Relaxed structures from a DFT study of PH3 adsorbed on bare monoclinic HfO2(001)

They can include metastable forms and reference structures, such as a clean host or a free molecule. Learned potentials proposed many of the starting structures, and made any amorphous part.

A slab (H3Hf32O64P), relaxed in r2SCAN+rVV10 with the first 24 atoms held:
100
Lattice="10.179 0 0 0 10.3684 0 0 0 27" pbc="T T F"
O 4.043 3.686 5
O 9.132 3.686 5
O 4.043 8.87 5
O 9.132 8.87 5
O 1.29 1.035 5.263
O 6.38 1.035 5.263
O 1.29 6.219 5.263
O 6.38 6.219 5.263
Hf 2.806 4.949 5.895
Hf 7.896 4.949 5.895
Hf 2.806 10.133 5.895
Hf 7.896 10.133 5.895
Hf 0.106 2.399 6.099
Hf 5.196 2.399 6.099
Hf 0.106 7.583 6.099
Hf 5.196 7.583 6.099
O 1.55 3.67 6.667
O 6.64 3.67 6.667
O 1.55 8.854 6.667
O 6.64 8.854 6.667
O 3.633 1.3 6.998
O 8.723 1.3 6.998
O 3.633 6.484 6.998
O 8.723 6.484 6.998
O 3.924 3.966 7.596
O 9.014 3.967 7.595
O 3.925 9.152 7.594
O 9.017 9.151 7.59
O 0.874 1.6 7.986
O 5.961 1.604 7.989
O 0.875 6.784 7.984
O 5.963 6.785 7.988
Hf 2.462 2.816 8.475
Hf 7.551 2.818 8.472
Hf 2.462 8.001 8.471
Hf 7.554 8.001 8.469
Hf 4.744 0.239 8.818
Hf 9.833 0.239 8.816
Hf 4.745 5.421 8.818
Hf 9.834 5.425 8.817
O 1.228 4.179 9.292
O 6.318 4.176 9.296
O 1.228 9.363 9.29
O 6.324 9.371 9.281
O 3.192 1.317 9.73
O 8.284 1.324 9.726
O 3.198 6.505 9.725
O 8.288 6.508 9.724
O 3.583 3.854 10.215
O 8.673 3.865 10.211
O 3.588 9.047 10.206
O 8.683 9.052 10.199
O 0.462 1.014 10.647
O 0.47 6.202 10.642
O 5.546 1.002 10.659
O 5.55 6.184 10.65
Hf 7.129 4.949 11.122
Hf 2.043 4.952 11.118
Hf 2.048 10.146 11.111
Hf 7.133 10.132 11.111
Hf 4.316 2.364 11.487
Hf 9.405 2.375 11.467
Hf 4.322 7.558 11.463
Hf 9.422 7.569 11.46
O 0.805 3.604 11.947
O 5.935 8.743 11.917
O 5.902 3.591 11.956
O 0.835 8.783 11.953
O 7.933 1.227 12.346
O 2.853 6.414 12.347
O 7.95 6.419 12.338
O 2.837 1.225 12.358
O 3.144 3.9 12.925
O 8.232 3.897 12.935
O 3.173 9.076 12.926
O 8.267 9.076 12.905
O 0.122 1.536 13.28
O 5.206 1.536 13.309
O 0.15 6.726 13.273
O 5.223 6.716 13.281
Hf 1.583 2.801 13.829
Hf 6.653 2.806 13.844
Hf 1.587 8.011 13.837
Hf 6.721 7.954 13.798
Hf 9.032 0.262 14.036
Hf 3.961 5.434 14.036
Hf 9.085 5.423 14.03
Hf 3.954 0.213 14.085
O 5.614 9.369 14.624
O 0.409 4.17 14.684
O 5.47 4.176 14.683
O 0.369 9.354 14.672
O 7.818 1.536 14.948
O 2.738 1.571 14.937
O 7.851 6.674 14.94
O 2.722 6.695 14.953
P 3.291 9.262 16.505
H 4.035 8.162 16.958
H 2.044 8.992 17.101
H 3.733 10.232 17.432

A slab (H3Hf32O64P), relaxed in r2SCAN+rVV10 with the first 24 atoms held:
100
Lattice="10.179 0 0 0 10.3684 0 0 0 27" pbc="T T F"
O 4.043 3.686 5
O 9.132 3.686 5
O 4.043 8.87 5
O 9.132 8.87 5
O 1.29 1.035 5.263
O 6.38 1.035 5.263
O 1.29 6.219 5.263
O 6.38 6.219 5.263
Hf 2.806 4.949 5.895
Hf 7.896 4.949 5.895
Hf 2.806 10.133 5.895
Hf 7.896 10.133 5.895
Hf 0.106 2.399 6.099
Hf 5.196 2.399 6.099
Hf 0.106 7.583 6.099
Hf 5.196 7.583 6.099
O 1.55 3.67 6.667
O 6.64 3.67 6.667
O 1.55 8.854 6.667
O 6.64 8.854 6.667
O 3.633 1.3 6.998
O 8.723 1.3 6.998
O 3.633 6.484 6.998
O 8.723 6.484 6.998
O 3.924 3.966 7.596
O 9.014 3.967 7.595
O 3.925 9.152 7.594
O 9.017 9.151 7.59
O 0.874 1.6 7.986
O 5.961 1.604 7.989
O 0.875 6.784 7.984
O 5.963 6.784 7.988
Hf 2.462 2.816 8.475
Hf 7.551 2.817 8.472
Hf 2.462 8 8.471
Hf 7.554 8 8.469
Hf 4.744 0.239 8.818
Hf 9.833 0.239 8.816
Hf 4.746 5.42 8.818
Hf 9.835 5.425 8.817
O 1.228 4.178 9.292
O 6.318 4.176 9.296
O 1.228 9.363 9.291
O 6.325 9.371 9.282
O 3.192 1.317 9.73
O 8.284 1.323 9.726
O 3.198 6.505 9.725
O 8.288 6.508 9.724
O 3.583 3.854 10.215
O 8.673 3.865 10.211
O 3.589 9.046 10.206
O 8.683 9.051 10.199
O 0.462 1.014 10.647
O 0.47 6.201 10.643
O 5.546 1.002 10.659
O 5.55 6.184 10.65
Hf 7.129 4.949 11.121
Hf 2.043 4.951 11.118
Hf 2.049 10.145 11.111
Hf 7.133 10.132 11.111
Hf 4.316 2.364 11.486
Hf 9.405 2.374 11.466
Hf 4.322 7.557 11.463
Hf 9.422 7.568 11.461
O 0.805 3.603 11.948
O 5.935 8.743 11.918
O 5.903 3.59 11.956
O 0.835 8.783 11.953
O 7.933 1.226 12.347
O 2.853 6.414 12.347
O 7.951 6.418 12.338
O 2.837 1.224 12.358
O 3.144 3.9 12.925
O 8.233 3.896 12.935
O 3.173 9.075 12.926
O 8.267 9.075 12.905
O 0.123 1.535 13.28
O 5.206 1.535 13.308
O 0.151 6.726 13.274
O 5.223 6.715 13.281
Hf 1.583 2.801 13.829
Hf 6.653 2.805 13.844
Hf 1.587 8.011 13.837
Hf 6.721 7.954 13.798
Hf 9.032 0.261 14.036
Hf 3.961 5.433 14.036
Hf 9.084 5.422 14.03
Hf 3.954 0.213 14.085
O 5.614 9.369 14.624
O 0.41 4.17 14.683
O 5.47 4.175 14.682
O 0.37 9.354 14.673
O 7.818 1.536 14.948
O 2.74 1.572 14.937
O 7.851 6.673 14.94
O 2.724 6.696 14.953
P 3.299 9.269 16.51
H 4.032 8.162 16.96
H 2.051 9.013 17.111
H 3.757 10.236 17.433

A slab (H3Hf32O64P), relaxed in r2SCAN+rVV10 with the first 24 atoms held:
100
Lattice="10.179 0 0 0 10.3684 0 0 0 27" pbc="T T F"
O 4.043 3.686 5
O 9.132 3.686 5
O 4.043 8.87 5
O 9.132 8.87 5
O 1.29 1.035 5.263
O 6.38 1.035 5.263
O 1.29 6.219 5.263
O 6.38 6.219 5.263
Hf 2.806 4.949 5.895
Hf 7.896 4.949 5.895
Hf 2.806 10.133 5.895
Hf 7.896 10.133 5.895
Hf 0.106 2.399 6.099
Hf 5.196 2.399 6.099
Hf 0.106 7.583 6.099
Hf 5.196 7.583 6.099
O 1.55 3.67 6.667
O 6.64 3.67 6.667
O 1.55 8.854 6.667
O 6.64 8.854 6.667
O 3.633 1.3 6.998
O 8.723 1.3 6.998
O 3.633 6.484 6.998
O 8.723 6.484 6.998
O 3.925 3.967 7.594
O 9.017 3.966 7.59
O 3.924 9.15 7.596
O 9.014 9.151 7.595
O 0.875 1.599 7.984
O 5.963 1.6 7.988
O 0.874 6.784 7.986
O 5.961 6.788 7.989
Hf 2.462 2.816 8.471
Hf 7.554 2.816 8.469
Hf 2.462 8 8.475
Hf 7.551 8.002 8.472
Hf 4.746 0.236 8.818
Hf 9.834 0.24 8.817
Hf 4.744 5.423 8.818
Hf 9.833 5.423 8.816
O 1.228 4.178 9.291
O 6.325 4.187 9.282
O 1.228 9.362 9.292
O 6.318 9.361 9.296
O 3.198 1.32 9.725
O 8.288 1.324 9.724
O 3.192 6.501 9.73
O 8.285 6.508 9.726
O 3.589 3.862 10.206
O 8.683 3.867 10.199
O 3.583 9.038 10.215
O 8.673 9.049 10.211
O 0.47 1.017 10.642
O 0.462 6.197 10.647
O 5.55 1 10.65
O 5.546 6.186 10.659
Hf 7.133 4.948 11.111
Hf 2.049 4.96 11.112
Hf 2.043 10.135 11.117
Hf 7.129 10.133 11.122
Hf 4.322 2.373 11.463
Hf 9.422 2.384 11.461
Hf 4.316 7.548 11.487
Hf 9.405 7.559 11.466
O 5.935 3.559 11.918
O 0.805 8.787 11.948
O 0.834 3.598 11.952
O 5.903 8.774 11.956
O 2.853 1.23 12.346
O 7.95 1.234 12.338
O 7.933 6.411 12.347
O 2.838 6.408 12.358
O 3.173 3.89 12.925
O 8.267 3.891 12.906
O 3.144 9.084 12.925
O 8.233 9.08 12.935
O 0.15 1.541 13.273
O 5.223 1.531 13.28
O 0.124 6.719 13.28
O 5.206 6.718 13.308
Hf 1.589 2.824 13.836
Hf 6.72 2.77 13.798
Hf 1.582 7.986 13.829
Hf 6.654 7.987 13.843
Hf 3.963 0.248 14.036
Hf 9.083 0.238 14.031
Hf 9.034 5.444 14.036
Hf 3.953 5.397 14.085
O 5.611 4.184 14.625
O 0.372 4.169 14.671
O 0.409 9.355 14.684
O 5.472 9.358 14.682
O 7.85 1.49 14.94
O 7.82 6.718 14.948
O 2.74 6.756 14.937
O 2.726 1.511 14.952
P 3.293 4.082 16.509
H 4.036 2.982 16.963
H 2.043 3.814 17.102
H 3.735 5.051 17.438

A slab (H3Hf32O64P), relaxed in r2SCAN+rVV10 with the first 24 atoms held:
100
Lattice="10.179 0 0 0 10.3684 0 0 0 27" pbc="T T F"
O 4.043 3.686 5
O 9.132 3.686 5
O 4.043 8.87 5
O 9.132 8.87 5
O 1.29 1.035 5.263
O 6.38 1.035 5.263
O 1.29 6.219 5.263
O 6.38 6.219 5.263
Hf 2.806 4.949 5.895
Hf 7.896 4.949 5.895
Hf 2.806 10.133 5.895
Hf 7.896 10.133 5.895
Hf 0.106 2.399 6.099
Hf 5.196 2.399 6.099
Hf 0.106 7.583 6.099
Hf 5.196 7.583 6.099
O 1.55 3.67 6.667
O 6.64 3.67 6.667
O 1.55 8.854 6.667
O 6.64 8.854 6.667
O 3.633 1.3 6.998
O 8.723 1.3 6.998
O 3.633 6.484 6.998
O 8.723 6.484 6.998
O 3.925 3.967 7.594
O 9.014 3.966 7.595
O 3.927 9.151 7.591
O 9.013 9.151 7.598
O 0.872 1.603 7.988
O 5.964 1.601 7.986
O 0.874 6.785 7.987
O 5.964 6.785 7.984
Hf 2.462 2.817 8.471
Hf 7.551 2.817 8.474
Hf 2.464 8.001 8.469
Hf 7.549 8.002 8.474
Hf 4.745 0.238 8.817
Hf 9.834 0.241 8.819
Hf 4.744 5.425 8.816
Hf 9.834 5.422 8.816
O 1.228 4.177 9.293
O 6.318 4.18 9.291
O 1.234 9.37 9.283
O 6.32 9.366 9.293
O 3.198 1.324 9.726
O 8.284 1.321 9.73
O 3.197 6.509 9.724
O 8.288 6.507 9.725
O 3.583 3.865 10.21
O 8.673 3.859 10.212
O 3.594 9.052 10.202
O 8.676 9.05 10.22
O 5.553 1.012 10.649
O 0.459 6.185 10.648
O 5.558 6.201 10.64
O 0.46 1.006 10.654
Hf 2.038 4.947 11.121
Hf 7.133 4.956 11.116
Hf 2.044 10.134 11.112
Hf 7.135 10.143 11.123
Hf 4.318 2.375 11.465
Hf 9.403 2.366 11.477
Hf 4.329 7.564 11.461
Hf 9.415 7.556 11.465
O 5.897 3.604 11.944
O 0.845 8.747 11.92
O 5.93 8.769 11.949
O 0.816 3.584 11.953
O 2.848 1.227 12.346
O 2.857 6.414 12.338
O 7.939 6.422 12.345
O 7.939 1.222 12.358
O 3.145 3.893 12.934
O 8.235 3.903 12.921
O 3.175 9.075 12.912
O 8.258 9.084 12.969
O 0.123 1.525 13.296
O 5.22 1.534 13.277
O 0.137 6.712 13.276
O 5.233 6.714 13.268
Hf 1.579 2.793 13.837
Hf 6.665 2.814 13.83
Hf 1.617 7.965 13.806
Hf 6.684 7.978 13.835
Hf 3.961 0.251 14.037
Hf 3.979 5.427 14.036
Hf 9.064 5.423 14.038
Hf 9.058 0.242 14.098
O 0.487 9.364 14.623
O 0.398 4.161 14.676
O 5.485 4.173 14.681
O 5.482 9.345 14.664
O 2.735 1.518 14.943
O 7.831 1.589 14.934
O 2.75 6.686 14.939
O 7.82 6.671 14.945
H 7.483 9.627 16.037
H 9.075 8.405 16.634
H 9.259 0.1 16.78
P 8.326 9.472 17.181
